Relaxed point defects in Ba3Ga2O6 (C2/c)

Each is one defect in a periodic cell, named by the atoms that it adds and removes. Nearby atoms may have rearranged, and its site needn't be the most stable one. Unless it was free, the lattice is the bulk crystal's, which may come from another functional.

One O vacancy (Ba24Ga16O47), relaxed in r2SCAN:
87
Lattice="0 -12.0479 0 -10.537 -3.012 5.5204 -21.1692 0 -0.5448" pbc="T T T"
O -19.333 -8.734 -0.495
O -19.316 -2.749 -0.421
O -8.778 -5.77 -0.084
O -12.329 -9.468 0.147
O -12.311 -3.455 0.15
O -1.751 -6.474 0.396
O -1.734 -0.442 0.438
Ga -23.486 -7.97 0.67
Ga -23.491 -1.943 0.686
O -16.982 -7.68 0.934
Ba -21.165 -4.758 0.902
Ga -12.92 -10.962 0.957
Ba -21.148 -10.737 0.964
Ba -14.428 -7.825 1.04
Ga -12.917 -4.938 0.961
Ba -14.4 -1.808 1.047
Ba -17.373 -10.852 1.107
O -14.764 -10.742 1.103
Ga -18.824 -7.937 1.112
Ba -17.322 -4.836 1.09
O -14.75 -4.694 1.101
O -16.989 -1.73 1.086
Ba -10.644 -7.652 1.22
Ga -18.834 -1.966 1.195
Ba -10.571 -1.728 1.185
O -6.395 -10.812 1.302
Ba -3.811 -10.848 1.333
Ba -6.734 -7.725 1.33
O -6.413 -4.779 1.349
Ba -3.83 -4.815 1.328
Ba -6.735 -1.815 1.319
Ga -8.238 -10.994 1.397
O -4.161 -7.752 1.351
O -4.162 -1.74 1.369
Ga -8.279 -4.921 1.47
O -19.414 -6.446 1.939
O -19.427 -12.519 2.005
O -8.879 -9.413 1.957
O -22.999 -8.78 2.281
O -8.787 -3.4 2.292
O -22.994 -2.748 2.294
O -19.154 -9.265 2.426
O -19.323 -3.337 2.442
O -12.439 -11.787 2.558
O -12.45 -5.775 2.565
O -8.732 -12.292 2.714
O -22.947 -11.651 2.76
O -8.743 -6.274 2.77
O -22.903 -5.614 2.774
O -12.351 -8.625 3.029
O -12.291 -2.604 3.041
O -27.565 -13.344 3.621
Ga -23.475 -10.136 3.574
Ga -23.47 -4.11 3.578
Ba -25.003 -13.296 3.673
Ba -27.879 -10.262 3.666
O -25.322 -10.322 3.69
O -27.543 -7.303 3.67
Ba -24.962 -7.264 3.673
O -25.315 -4.296 3.711
Ba -27.901 -4.229 3.704
Ba -21.2 -13.382 3.797
Ga -12.861 -13.152 3.85
Ga -29.404 -13.127 3.775
Ba -21.115 -7.366 3.814
Ga -29.386 -7.097 3.802
Ba -17.216 -13.359 3.949
Ba -14.435 -10.305 3.948
Ga -12.933 -7.14 3.856
O -16.953 -4.234 3.929
O -14.704 -13.374 3.974
O -17.097 -10.519 4.028
Ga -19.076 -10.392 4.047
Ba -10.56 -10.327 4.027
Ba -17.407 -7.457 3.976
O -14.775 -7.382 3.988
Ba -14.388 -4.264 3.951
Ga -18.804 -4.115 4.049
Ba -10.55 -4.311 4.116
O -29.986 -8.634 4.51
O -29.966 -14.613 4.626
O -19.344 -5.621 4.871
O -23.029 -9.312 5.184
O -22.991 -3.289 5.185
O -19.287 -14.762 5.291
O -12.39 -12.348 5.458
O -12.436 -6.318 5.453
